Relaxed point defects in Zn8TeSe4S3 (P3m1)

Each is one defect in a periodic cell, named by the atoms that it adds and removes. Nearby atoms may have rearranged, and its site needn't be the most stable one. Unless it was free, the lattice is the bulk crystal's, which may come from another functional.

Se in place of one Zn atom (S21Se29Te7Zn55, charge +2), loosely relaxed in r2SCAN:
112
Lattice="-7.9374 -6.874 0 -9.9217 3.437 0 -1.9843 3.437 -26.0728" pbc="T T T"
Te -10.024 -1.105 -23.585
Te -15.787 2.366 -23.588
Te -13.813 -1.135 -23.456
Te -3.965 2.246 -23.453
Te -11.921 2.304 -23.462
Te -7.987 2.32 -23.457
Te -9.877 5.605 -23.527
Se -7.929 -2.224 -22.551
Zn -9.934 1.169 -22.255
Zn -6.005 1.22 -22.255
Zn -11.903 -2.375 -22.228
Zn -13.881 1.124 -22.235
Zn -11.908 4.593 -22.232
Zn -7.825 4.609 -22.229
Se -11.898 -2.292 -19.85
Se -13.905 1.148 -19.854
Se -9.927 1.125 -19.867
Se -5.956 1.13 -19.869
Se -11.897 4.58 -19.849
Se -7.937 4.579 -19.849
Se -7.935 -2.306 -19.642
Zn -13.895 -1.152 -18.965
Zn -11.908 2.278 -18.977
Zn -7.939 2.271 -18.979
Zn -3.973 2.284 -18.977
Zn -17.863 -1.175 -18.91
Zn -9.928 -1.154 -18.914
Zn -5.95 -1.146 -18.911
S -13.893 -1.148 -16.664
S -11.903 2.287 -16.672
S -7.931 2.281 -16.673
S -3.963 2.292 -16.672
S -17.856 -1.167 -16.617
S -9.938 -1.143 -16.621
S -5.939 -1.138 -16.618
Zn -15.862 -2.306 -15.939
Zn -11.915 -2.29 -15.932
Zn -7.938 -2.287 -15.939
Zn -13.88 1.145 -15.936
Zn -9.917 1.156 -15.94
Zn -5.937 1.158 -15.934
Zn -11.908 4.574 -15.934
Se -15.875 -2.295 -13.509
Se -11.909 -2.293 -13.504
Se -7.941 -2.287 -13.507
Se -13.889 1.141 -13.509
Se -1.992 1.141 -13.505
Se -9.924 1.153 -13.511
Se -5.955 1.151 -13.507
Zn -13.898 -1.155 -12.669
Zn -17.864 -1.147 -12.681
Zn -9.927 -1.144 -12.673
Zn -5.955 -1.149 -12.678
Zn -11.912 2.284 -12.665
Zn -7.94 2.286 -12.664
Zn -3.972 2.286 -12.662
S -7.934 -4.582 -10.349
S -13.891 -1.15 -10.34
S -9.921 -1.146 -10.342
S -5.95 -1.143 -10.347
S -11.907 2.294 -10.336
S -7.94 2.291 -10.336
S -3.969 2.29 -10.335
Zn -15.874 -2.288 -9.661
Zn -11.9 -2.288 -9.663
Zn -7.929 -2.288 -9.672
Zn -13.888 1.145 -9.675
Zn -9.922 1.149 -9.665
Zn -5.956 1.151 -9.661
Zn -1.979 1.156 -9.663
Se -15.88 -2.287 -7.184
Se -11.91 -2.289 -7.191
Se -7.937 -2.289 -7.198
Se -13.894 1.145 -7.2
Se -9.921 1.145 -7.194
Se -5.96 1.147 -7.191
Se -1.989 1.149 -7.19
Zn -11.917 -4.585 -6.373
Zn -7.946 -4.581 -6.37
Zn -9.924 -1.152 -6.377
Zn -13.894 -1.147 -6.37
Zn -5.954 -1.149 -6.379
Zn -11.911 2.286 -6.386
Zn -7.945 2.289 -6.367
S -11.904 -4.582 -4.014
S -7.94 -4.578 -4.001
S -13.888 -1.139 -4.002
S -9.924 -1.142 -4.016
S -5.953 -1.14 -4.016
S -11.905 2.291 -4.022
S -7.937 2.286 -4.005
Zn -9.924 -5.731 -3.394
Zn -15.872 -2.29 -3.418
Zn -11.9 -2.29 -3.398
Zn -7.936 -2.272 -3.397
Zn -3.965 -2.273 -3.396
Zn -9.925 1.148 -3.392
Zn -5.943 1.15 -3.389
Se -9.947 -5.739 -0.885
Se -15.882 -2.298 -0.892
Se -11.891 -2.302 -0.889
Se -7.938 -2.258 -0.892
Se -3.97 -2.257 -0.887
Se -9.943 1.141 -0.884
Se -5.94 1.143 -0.882
Zn -7.957 -4.569 -0.243
Zn -13.888 -1.134 -0.25
Zn -7.944 2.267 -0.181
Zn -11.92 -4.584 -0.062
Zn -9.93 -1.145 -0.07
Zn -5.956 -1.146 -0.066
Zn -1.981 -1.147 -0.057

Se in place of one Zn atom (S21Se29Te7Zn55, charge +1, atomic moments summing to 0.6 μB), relaxed in r2SCAN:
112
Lattice="-7.9374 -6.874 0 -9.9217 3.437 0 -1.9843 3.437 -26.0728" pbc="T T T"
Te -10.149 -0.97 -23.606
Te -15.636 2.42 -23.611
Te -9.869 5.463 -23.558
Te -13.864 -1.14 -23.437
Te -11.955 2.324 -23.428
Te -7.95 2.291 -23.422
Te -3.958 2.301 -23.429
Se -7.941 -2.22 -23.017
Zn -11.918 -2.313 -22.217
Zn -13.877 1.096 -22.194
Zn -9.938 1.234 -22.215
Zn -5.96 1.203 -22.236
Zn -11.922 4.622 -22.219
Zn -7.84 4.576 -22.195
Se -11.889 -2.282 -19.829
Se -7.94 -2.305 -19.763
Se -9.928 1.121 -19.829
Se -5.945 1.118 -19.842
Se -13.913 1.153 -19.816
Se -11.888 4.587 -19.828
Se -7.949 4.58 -19.814
Zn -13.89 -1.154 -18.979
Zn -11.909 2.284 -18.985
Zn -7.932 2.269 -18.987
Zn -3.97 2.285 -18.985
Zn -9.86 -1.195 -18.92
Zn -6.03 -1.19 -18.92
Zn -17.866 -1.086 -18.917
S -13.891 -1.153 -16.659
S -11.904 2.282 -16.664
S -7.929 2.277 -16.665
S -3.962 2.287 -16.663
S -17.855 -1.173 -16.606
S -9.939 -1.143 -16.609
S -5.937 -1.143 -16.61
Zn -15.863 -2.308 -15.951
Zn -7.938 -2.292 -15.959
Zn -11.913 -2.293 -15.945
Zn -13.882 1.142 -15.948
Zn -5.938 1.148 -15.948
Zn -9.916 1.15 -15.948
Zn -11.904 4.569 -15.948
Se -15.876 -2.297 -13.511
Se -11.909 -2.296 -13.506
Se -7.939 -2.292 -13.51
Se -13.892 1.136 -13.509
Se -9.923 1.149 -13.508
Se -5.953 1.147 -13.509
Se -1.99 1.138 -13.508
Zn -13.897 -1.159 -12.673
Zn -5.956 -1.151 -12.678
Zn -17.864 -1.15 -12.68
Zn -9.925 -1.148 -12.678
Zn -11.915 2.28 -12.673
Zn -7.938 2.285 -12.672
Zn -3.97 2.283 -12.67
S -7.935 -4.586 -10.345
S -13.89 -1.153 -10.341
S -9.921 -1.148 -10.344
S -5.949 -1.146 -10.344
S -11.906 2.292 -10.341
S -7.939 2.289 -10.341
S -3.969 2.288 -10.339
Zn -15.873 -2.291 -9.658
Zn -11.9 -2.29 -9.658
Zn -7.929 -2.29 -9.669
Zn -13.886 1.142 -9.67
Zn -9.922 1.148 -9.662
Zn -5.956 1.15 -9.658
Zn -1.98 1.153 -9.657
Se -15.878 -2.293 -7.193
Se -11.91 -2.289 -7.196
Se -7.936 -2.295 -7.203
Se -13.893 1.142 -7.203
Se -9.927 1.144 -7.199
Se -5.963 1.147 -7.198
Se -1.985 1.148 -7.194
Zn -11.916 -4.587 -6.375
Zn -7.938 -4.588 -6.36
Zn -13.897 -1.152 -6.362
Zn -9.921 -1.154 -6.375
Zn -5.954 -1.15 -6.376
Zn -11.914 2.286 -6.37
Zn -7.952 2.285 -6.363
S -11.908 -4.583 -4.033
S -7.939 -4.577 -4.006
S -13.892 -1.144 -4.007
S -9.922 -1.142 -4.031
S -5.95 -1.144 -4.032
S -11.905 2.292 -4.027
S -7.938 2.296 -4.01
Zn -9.929 -5.727 -3.382
Zn -11.897 -2.293 -3.386
Zn -7.934 -2.27 -3.38
Zn -3.962 -2.274 -3.376
Zn -9.925 1.147 -3.377
Zn -5.945 1.145 -3.382
Zn -15.877 -2.283 -3.335
Se -9.958 -5.742 -0.897
Se -11.873 -2.314 -0.902
Se -3.967 -2.252 -0.89
Se -7.937 -2.242 -0.896
Se -9.954 1.137 -0.89
Se -5.936 1.131 -0.896
Se -15.881 -2.294 -0.841
Zn -7.987 -4.554 -0.203
Zn -13.852 -1.13 -0.21
Zn -7.943 2.24 -0.144
Zn -11.924 -4.589 -0.045
Zn -9.931 -1.143 -0.037
Zn -5.952 -1.148 -0.027
Zn -1.982 -1.142 -0.027

Te in place of one Zn atom (S21Se28Te8Zn55, charge +2), loosely relaxed in r2SCAN:
112
Lattice="-7.9374 -6.874 0 -9.9217 3.437 0 -1.9843 3.437 -26.0728" pbc="T T T"
Te -10.111 -1.035 -23.653
Te -15.679 2.41 -23.649
Te -9.896 5.525 -23.588
Te -13.878 -1.13 -23.452
Te -11.902 2.305 -23.467
Te -7.946 2.282 -23.46
Te -3.942 2.286 -23.445
Te -7.924 -2.225 -22.391
Zn -11.947 -2.321 -22.254
Zn -13.843 1.126 -22.251
Zn -9.92 1.198 -22.257
Zn -5.949 1.223 -22.257
Zn -11.924 4.573 -22.235
Zn -7.86 4.555 -22.248
Se -11.902 -2.286 -19.865
Se -13.902 1.144 -19.866
Se -9.924 1.123 -19.869
Se -5.948 1.122 -19.868
Se -11.894 4.582 -19.851
Se -7.943 4.569 -19.86
Se -7.937 -2.315 -19.453
Zn -13.901 -1.156 -18.974
Zn -11.909 2.278 -18.986
Zn -7.934 2.265 -18.984
Zn -3.972 2.289 -18.982
Zn -17.855 -1.226 -18.867
Zn -9.97 -1.135 -18.882
Zn -5.909 -1.135 -18.881
S -13.901 -1.148 -16.673
S -11.905 2.288 -16.682
S -7.932 2.277 -16.68
S -3.965 2.295 -16.678
S -17.856 -1.187 -16.582
S -9.959 -1.132 -16.594
S -5.921 -1.131 -16.593
Zn -15.859 -2.317 -15.93
Zn -11.932 -2.291 -15.925
Zn -7.939 -2.286 -15.946
Zn -13.871 1.142 -15.926
Zn -9.924 1.165 -15.931
Zn -5.937 1.165 -15.931
Zn -11.917 4.57 -15.929
Se -15.871 -2.296 -13.5
Se -11.913 -2.295 -13.498
Se -7.94 -2.288 -13.512
Se -13.882 1.139 -13.499
Se -1.999 1.141 -13.499
Se -9.922 1.159 -13.501
Se -5.956 1.155 -13.502
Zn -17.865 -1.148 -12.679
Zn -9.926 -1.143 -12.675
Zn -5.954 -1.148 -12.678
Zn -13.895 -1.154 -12.649
Zn -11.909 2.287 -12.644
Zn -7.939 2.287 -12.645
Zn -3.976 2.288 -12.644
S -7.933 -4.583 -10.345
S -13.891 -1.15 -10.324
S -9.922 -1.147 -10.342
S -5.95 -1.143 -10.345
S -11.906 2.294 -10.321
S -7.94 2.291 -10.322
S -3.97 2.291 -10.321
Zn -15.875 -2.289 -9.655
Zn -11.899 -2.287 -9.657
Zn -7.929 -2.287 -9.678
Zn -13.89 1.146 -9.673
Zn -9.922 1.144 -9.662
Zn -5.957 1.149 -9.657
Zn -1.978 1.158 -9.661
Se -15.88 -2.287 -7.181
Se -11.91 -2.289 -7.189
Se -7.938 -2.291 -7.204
Se -13.895 1.145 -7.2
Se -9.922 1.144 -7.194
Se -5.96 1.147 -7.192
Se -1.987 1.151 -7.192
Zn -11.916 -4.586 -6.38
Zn -7.946 -4.581 -6.372
Zn -9.923 -1.153 -6.384
Zn -13.895 -1.146 -6.373
Zn -5.955 -1.15 -6.387
Zn -11.911 2.287 -6.396
Zn -7.946 2.288 -6.372
S -11.907 -4.585 -4.025
S -7.944 -4.579 -4.007
S -13.885 -1.14 -4.009
S -9.924 -1.142 -4.028
S -5.952 -1.14 -4.028
S -11.906 2.292 -4.035
S -7.938 2.284 -4.013
Zn -9.929 -5.734 -3.402
Zn -15.872 -2.29 -3.433
Zn -11.896 -2.295 -3.41
Zn -7.936 -2.27 -3.416
Zn -3.964 -2.27 -3.405
Zn -9.93 1.148 -3.406
Zn -5.945 1.147 -3.395
Se -9.96 -5.742 -0.894
Se -15.881 -2.295 -0.908
Se -11.876 -2.311 -0.902
Se -7.939 -2.244 -0.91
Se -3.968 -2.25 -0.897
Se -9.955 1.138 -0.899
Se -5.934 1.136 -0.889
Zn -7.968 -4.561 -0.298
Zn -13.874 -1.135 -0.297
Zn -7.947 2.261 -0.237
Zn -11.923 -4.583 -0.052
Zn -9.927 -1.142 -0.067
Zn -5.957 -1.15 -0.062
Zn -1.981 -1.145 -0.049

Te in place of one Zn atom (S21Se28Te8Zn55, charge +1, atomic moments summing to 0.6 μB), loosely relaxed in r2SCAN:
112
Lattice="-7.9374 -6.874 0 -9.9217 3.437 0 -1.9843 3.437 -26.0728" pbc="T T T"
Te -10.106 -1.021 -23.675
Te -15.728 2.373 -23.644
Te -11.941 2.396 -23.474
Te -9.888 5.804 -23.506
Te -13.875 -1.13 -23.45
Te -7.961 2.298 -23.442
Te -3.941 2.332 -23.444
Zn -11.916 -2.289 -22.274
Zn -13.854 1.144 -22.288
Zn -9.988 1.215 -22.326
Zn -5.933 1.204 -22.331
Zn -7.951 4.617 -22.324
Zn -11.838 4.685 -22.31
Te -7.971 -1.691 -22.077
Se -11.898 -2.309 -19.869
Se -13.903 1.12 -19.879
Se -9.931 1.101 -19.9
Se -5.934 1.101 -19.901
Se -7.928 4.541 -19.895
Se -11.899 4.551 -19.888
Se -7.927 -2.4 -19.352
Zn -13.907 -1.178 -18.991
Zn -7.927 2.242 -19.035
Zn -11.908 2.255 -19.008
Zn -3.959 2.256 -18.995
Zn -17.853 -1.337 -18.889
Zn -9.972 -1.149 -18.903
Zn -5.898 -1.141 -18.903
S -13.902 -1.173 -16.672
S -11.897 2.265 -16.683
S -7.924 2.257 -16.702
S -3.963 2.283 -16.674
S -17.859 -1.236 -16.582
S -9.955 -1.144 -16.597
S -5.9 -1.143 -16.596
Zn -7.925 -2.318 -16
Zn -15.858 -2.344 -15.94
Zn -11.927 -2.301 -15.94
Zn -13.858 1.117 -15.946
Zn -9.911 1.152 -15.946
Zn -5.934 1.151 -15.945
Zn -11.925 4.543 -15.942
Se -15.868 -2.306 -13.504
Se -11.911 -2.305 -13.504
Se -7.938 -2.3 -13.537
Se -13.886 1.129 -13.51
Se -5.956 1.147 -13.508
Se -1.999 1.131 -13.505
Se -9.922 1.151 -13.508
Zn -17.864 -1.155 -12.691
Zn -13.892 -1.163 -12.666
Zn -9.922 -1.154 -12.691
Zn -5.96 -1.156 -12.689
Zn -11.914 2.277 -12.663
Zn -7.939 2.279 -12.659
Zn -3.975 2.278 -12.66
S -7.934 -4.586 -10.356
S -9.92 -1.151 -10.356
S -5.95 -1.149 -10.356
S -13.89 -1.154 -10.339
S -11.905 2.29 -10.337
S -7.939 2.287 -10.335
S -3.969 2.287 -10.335
Zn -15.874 -2.291 -9.656
Zn -11.898 -2.29 -9.659
Zn -7.929 -2.291 -9.674
Zn -13.887 1.142 -9.672
Zn -9.921 1.141 -9.664
Zn -5.956 1.145 -9.659
Zn -1.978 1.154 -9.659
Se -15.879 -2.29 -7.191
Se -11.906 -2.291 -7.197
Se -7.935 -2.292 -7.208
Se -13.894 1.145 -7.206
Se -9.925 1.142 -7.203
Se -5.96 1.145 -7.201
Se -1.987 1.147 -7.195
Zn -11.918 -4.587 -6.368
Zn -7.944 -4.583 -6.358
Zn -9.92 -1.153 -6.368
Zn -13.891 -1.148 -6.364
Zn -5.954 -1.149 -6.368
Zn -11.912 2.284 -6.371
Zn -7.947 2.283 -6.364
S -11.912 -4.587 -4.027
S -7.941 -4.579 -4.01
S -13.886 -1.143 -4.016
S -9.922 -1.141 -4.026
S -5.949 -1.144 -4.025
S -11.903 2.287 -4.027
S -7.936 2.28 -4.023
Zn -9.931 -5.733 -3.386
Zn -15.872 -2.297 -3.395
Zn -11.897 -2.295 -3.384
Zn -7.934 -2.27 -3.38
Zn -3.962 -2.276 -3.371
Zn -9.921 1.149 -3.364
Zn -5.95 1.144 -3.359
Se -9.958 -5.75 -0.909
Se -15.882 -2.328 -0.921
Se -11.884 -2.314 -0.906
Se -7.936 -2.256 -0.903
Se -3.969 -2.263 -0.888
Se -9.938 1.143 -0.884
Se -5.947 1.132 -0.879
Zn -7.949 -4.586 -0.277
Zn -13.899 -1.157 -0.256
Zn -9.933 -1.147 -0.053
Zn -7.942 2.243 -0.068
Zn -11.922 -4.592 -0.042
Zn -5.955 -1.152 -0.021
Zn -1.978 -1.149 -0.022

Zn in place of one S atom (S20Se28Te7Zn57, charge +2), relaxed in r2SCAN:
112
Lattice="-7.9374 -6.874 0 -9.9217 3.437 0 -1.9843 3.437 -26.0728" pbc="T T T"
Zn -13.879 -1.195 -26
Zn -9.928 -1.196 -25.996
Zn -15.919 2.301 -25.994
Zn -7.91 2.309 -25.994
Zn -4.012 2.285 -25.993
Zn -9.893 5.731 -26
Zn -11.913 2.274 -25.934
Te -9.911 -1.151 -23.41
Te -13.882 -1.15 -23.412
Te -15.866 2.303 -23.406
Te -11.896 2.295 -23.382
Te -7.926 2.302 -23.408
Te -3.964 2.292 -23.409
Te -9.917 5.726 -23.412
Zn -11.895 -2.286 -22.284
Zn -7.924 -2.291 -22.286
Zn -13.888 1.144 -22.282
Zn -9.893 1.142 -22.283
Zn -5.947 1.161 -22.274
Zn -11.9 4.604 -22.278
Zn -7.929 4.596 -22.277
Se -11.912 -2.29 -19.876
Se -7.942 -2.29 -19.878
Se -13.892 1.144 -19.875
Se -9.922 1.145 -19.879
Se -5.959 1.145 -19.869
Se -11.908 4.584 -19.871
Se -7.941 4.583 -19.871
Zn -13.897 -1.15 -19.008
Zn -9.928 -1.15 -19.016
Zn -5.959 -1.155 -19.013
Zn -17.865 -1.147 -19.009
Zn -11.908 2.284 -19.016
Zn -7.944 2.287 -19.01
Zn -3.976 2.291 -19.014
S -17.858 -1.147 -16.685
S -13.885 -1.148 -16.684
S -9.919 -1.144 -16.689
S -5.953 -1.146 -16.687
S -11.905 2.29 -16.69
S -7.935 2.289 -16.686
S -3.965 2.292 -16.688
Zn -15.868 -2.291 -16.012
Zn -11.895 -2.286 -16.004
Zn -7.937 -2.285 -16.005
Zn -13.891 1.15 -16.009
Zn -9.918 1.15 -16.007
Zn -5.945 1.15 -16.008
Zn -11.901 4.583 -16.007
Se -15.876 -2.292 -13.549
Se -11.901 -2.287 -13.539
Se -7.948 -2.288 -13.538
Se -13.893 1.148 -13.547
Se -9.925 1.14 -13.538
Se -5.955 1.148 -13.546
Se -1.986 1.145 -13.545
Zn -17.862 -1.153 -12.726
Zn -13.896 -1.15 -12.732
Zn -9.929 -1.147 -12.693
Zn -5.959 -1.147 -12.729
Zn -11.912 2.288 -12.723
Zn -7.94 2.287 -12.725
Zn -3.97 2.286 -12.73
S -7.937 -4.587 -10.368
S -13.897 -1.144 -10.373
S -5.943 -1.145 -10.37
S -11.91 2.298 -10.365
S -7.93 2.295 -10.366
S -3.967 2.283 -10.372
S -9.921 -1.143 -10.311
Zn -15.874 -2.286 -9.71
Zn -11.933 -2.307 -9.73
Zn -7.901 -2.303 -9.724
Zn -13.882 1.146 -9.715
Zn -5.952 1.149 -9.715
Zn -9.92 1.188 -9.72
Zn -1.983 1.155 -9.709
Se -15.875 -2.288 -7.211
Se -11.956 -2.312 -7.205
Se -7.888 -2.316 -7.198
Se -13.887 1.147 -7.215
Se -5.95 1.144 -7.218
Se -1.985 1.146 -7.209
Se -9.916 1.199 -7.194
Zn -9.925 -1.152 -6.968
Zn -11.905 -4.613 -6.377
Zn -7.943 -4.619 -6.369
Zn -13.921 -1.125 -6.368
Zn -5.925 -1.131 -6.374
Zn -11.936 2.296 -6.371
Zn -7.903 2.3 -6.373
S -11.942 -4.614 -4.017
S -7.925 -4.626 -4.007
S -13.915 -1.125 -4.008
S -5.906 -1.148 -4.013
S -11.936 2.349 -4.01
S -7.89 2.3 -4.015
Zn -9.95 -5.677 -3.251
Zn -15.86 -2.303 -3.282
Zn -3.931 -2.278 -3.252
Zn -12.246 -2.484 -3.204
Zn -7.581 -2.498 -3.193
Zn -5.958 1.106 -3.249
Zn -9.923 1.593 -3.195
Zn -9.936 -1.143 -2.913
Se -9.916 -5.742 -0.824
Se -15.88 -2.302 -0.839
Se -11.913 -2.298 -0.807
Se -7.939 -2.296 -0.808
Se -3.978 -2.301 -0.824
Se -9.928 1.137 -0.814
Se -5.951 1.144 -0.823

Zn in place of one S atom (S20Se28Te7Zn57, charge -2), relaxed in r2SCAN:
112
Lattice="-7.9374 -6.874 0 -9.9217 3.437 0 -1.9843 3.437 -26.0728" pbc="T T T"
Zn -13.954 -1.167 -26.068
Zn -9.964 -1.169 -26.01
Zn -15.937 2.263 -25.997
Zn -11.945 2.259 -26.012
Zn -7.994 2.263 -26.008
Zn -9.974 5.717 -26.006
Te -14.013 -1.168 -23.472
Te -4.059 2.184 -23.479
Te -9.991 -1.188 -23.4
Te -16.01 2.225 -23.38
Te -11.976 2.236 -23.406
Te -8.053 2.232 -23.397
Te -10.024 5.723 -23.395
Zn -12.028 -2.368 -22.454
Zn -13.979 1.124 -22.295
Zn -6.05 1.097 -22.3
Zn -11.987 4.534 -22.303
Zn -8.035 4.543 -22.312
Zn -10.022 1.085 -22.179
Zn -8.067 -2.328 -22.126
Se -12.204 -2.454 -20.077
Se -6.101 1.03 -19.895
Se -14.006 1.111 -19.885
Se -11.998 4.531 -19.9
Se -8.107 4.515 -19.908
Se -10.051 0.973 -19.777
Se -8.216 -2.287 -19.717
Zn -14.059 -1.202 -19.055
Zn -4.11 2.169 -19.058
Zn -6.118 -1.255 -18.952
Zn -17.969 -1.163 -18.96
Zn -11.977 2.247 -18.978
Zn -8.065 2.214 -18.984
Zn -10.502 -1.371 -18.674
Zn -11.78 -2.262 -16.652
S -17.766 -1.271 -16.657
S -13.898 -1.088 -16.743
S -4.011 2.228 -16.742
S -11.88 2.433 -16.673
S -7.804 2.362 -16.689
S -5.844 -1.199 -16.649
Zn -9.656 -1.03 -16.423
Zn -9.864 1.237 -16.064
Zn -15.767 -2.292 -15.999
Zn -5.939 1.077 -16.01
Zn -13.763 1.196 -16.031
Zn -11.895 4.674 -16.013
Zn -7.872 -2.392 -15.938
Se -11.741 -2.196 -13.77
Se -15.735 -2.243 -13.506
Se -13.767 1.201 -13.526
Se -5.844 1.189 -13.512
Se -1.887 1.223 -13.513
Se -9.817 1.265 -13.461
Se -7.759 -2.273 -13.387
Zn -13.693 -1.122 -12.776
Zn -9.811 -1.087 -12.787
Zn -3.864 2.442 -12.787
Zn -17.734 -1.126 -12.66
Zn -7.824 2.337 -12.676
Zn -11.807 2.36 -12.681
Zn -5.809 -1.101 -12.638
S -13.792 -1.1 -10.373
S -9.851 -1.098 -10.368
S -3.877 2.365 -10.38
S -7.849 -4.564 -10.295
S -5.847 -1.09 -10.279
S -11.835 2.344 -10.31
S -7.825 2.333 -10.306
Zn -15.763 -2.249 -9.672
Zn -11.818 -2.23 -9.684
Zn -7.864 -2.24 -9.714
Zn -13.798 1.179 -9.657
Zn -9.834 1.19 -9.702
Zn -5.834 1.211 -9.656
Zn -1.919 1.204 -9.66
Se -15.825 -2.257 -7.18
Se -11.867 -2.267 -7.188
Se -7.903 -2.258 -7.202
Se -13.85 1.163 -7.169
Se -9.881 1.172 -7.195
Se -5.9 1.18 -7.168
Se -1.956 1.177 -7.167
Zn -11.871 -4.552 -6.303
Zn -7.901 -4.552 -6.35
Zn -13.847 -1.129 -6.32
Zn -9.887 -1.124 -6.341
Zn -5.924 -1.127 -6.344
Zn -11.868 2.309 -6.334
Zn -7.904 2.316 -6.347
S -11.907 -4.575 -3.961
S -7.935 -4.578 -3.998
S -13.885 -1.142 -3.978
S -9.917 -1.144 -3.992
S -5.951 -1.141 -3.994
S -11.902 2.297 -3.983
S -7.941 2.3 -3.998
Zn -9.916 -5.717 -3.278
Zn -15.875 -2.281 -3.288
Zn -11.904 -2.278 -3.272
Zn -7.934 -2.287 -3.29
Zn -3.967 -2.285 -3.286
Zn -9.917 1.149 -3.288
Zn -5.966 1.151 -3.285
Se -9.96 -5.748 -0.824
Se -15.923 -2.308 -0.831
Se -11.955 -2.293 -0.82
Se -7.981 -2.316 -0.832
Se -4.033 -2.32 -0.83
Se -9.952 1.119 -0.83
Se -6.016 1.119 -0.829
Zn -2.034 -1.191 0.001

Zn in place of one S atom (S20Se28Te7Zn57, charge +1, atomic moments summing to 0.5 μB), relaxed in r2SCAN:
112
Lattice="-7.9374 -6.874 0 -9.9217 3.437 0 -1.9843 3.437 -26.0728" pbc="T T T"
Zn -11.857 2.324 -26.057
Zn -13.883 -1.162 -26.004
Zn -9.921 -1.145 -26.007
Zn -15.877 2.305 -26.005
Zn -7.922 2.291 -26.014
Zn -3.96 2.291 -26.016
Zn -9.913 5.735 -26.018
Te -13.874 -1.137 -23.401
Te -9.899 -1.136 -23.403
Te -15.861 2.309 -23.401
Te -11.886 2.312 -23.443
Te -7.919 2.306 -23.404
Te -3.956 2.307 -23.408
Te -9.913 5.742 -23.407
Zn -11.883 -2.274 -22.299
Zn -7.916 -2.279 -22.292
Zn -13.86 1.17 -22.315
Zn -9.908 1.169 -22.309
Zn -5.938 1.171 -22.287
Zn -11.896 4.6 -22.301
Zn -7.924 4.602 -22.29
Se -11.904 -2.283 -19.875
Se -7.933 -2.282 -19.869
Se -13.88 1.155 -19.886
Se -9.922 1.158 -19.883
Se -5.952 1.153 -19.866
Se -11.902 4.589 -19.875
Se -7.935 4.59 -19.868
Zn -17.861 -1.143 -19.012
Zn -13.889 -1.139 -19.02
Zn -9.922 -1.139 -19.027
Zn -5.946 -1.148 -19.019
Zn -11.905 2.294 -19.012
Zn -7.941 2.293 -19.017
Zn -3.968 2.297 -19.02
S -17.855 -1.143 -16.68
S -13.881 -1.143 -16.685
S -9.916 -1.142 -16.69
S -5.948 -1.142 -16.684
S -11.901 2.292 -16.679
S -7.93 2.293 -16.683
S -3.961 2.297 -16.685
Zn -15.865 -2.286 -16.006
Zn -11.893 -2.282 -15.997
Zn -7.933 -2.281 -16
Zn -13.889 1.151 -16
Zn -9.912 1.15 -16.003
Zn -5.94 1.154 -16.002
Zn -11.9 4.587 -16
Se -15.871 -2.292 -13.537
Se -11.904 -2.289 -13.53
Se -7.938 -2.288 -13.532
Se -13.892 1.148 -13.534
Se -9.922 1.147 -13.535
Se -5.952 1.146 -13.536
Se -1.983 1.145 -13.534
Zn -17.858 -1.15 -12.701
Zn -13.893 -1.149 -12.697
Zn -9.924 -1.145 -12.694
Zn -5.957 -1.147 -12.692
Zn -11.909 2.287 -12.696
Zn -7.938 2.285 -12.698
Zn -3.968 2.286 -12.699
S -7.933 -4.584 -10.353
S -13.89 -1.152 -10.348
S -9.921 -1.145 -10.329
S -5.948 -1.148 -10.345
S -11.91 2.291 -10.348
S -7.935 2.288 -10.35
S -3.969 2.288 -10.35
Zn -15.873 -2.293 -9.678
Zn -11.912 -2.298 -9.688
Zn -7.918 -2.297 -9.689
Zn -13.886 1.141 -9.683
Zn -5.953 1.147 -9.674
Zn -9.923 1.169 -9.684
Zn -1.981 1.153 -9.685
Se -15.868 -2.303 -7.199
Se -11.933 -2.311 -7.171
Se -7.897 -2.326 -7.182
Se -13.9 1.14 -7.202
Se -5.964 1.13 -7.196
Se -1.994 1.148 -7.207
Se -9.925 1.198 -7.178
Zn -9.91 -1.143 -6.739
Zn -11.92 -4.624 -6.346
Zn -7.941 -4.643 -6.336
Zn -13.915 -1.137 -6.344
Zn -5.934 -1.145 -6.313
Zn -11.956 2.304 -6.341
Zn -7.91 2.295 -6.306
S -7.908 -4.719 -4.002
S -11.957 -4.633 -3.998
S -5.96 -1.187 -3.978
S -13.913 -1.134 -3.995
S -7.918 2.278 -3.975
S -12.004 2.383 -4.008
Zn -9.793 -1.064 -3.841
Zn -7.82 -2.511 -3.278
Zn -10.023 1.358 -3.306
Zn -9.943 -5.697 -3.239
Zn -15.862 -2.344 -3.245
Zn -3.966 -2.27 -3.238
Zn -5.995 1.07 -3.245
Zn -12.309 -2.537 -3.14
Se -9.915 -5.718 -0.802
Se -15.862 -2.281 -0.803
Se -11.888 -2.283 -0.807
Se -7.91 -2.298 -0.832
Se -3.957 -2.286 -0.804
Se -5.946 1.148 -0.806
Se -9.914 1.177 -0.842
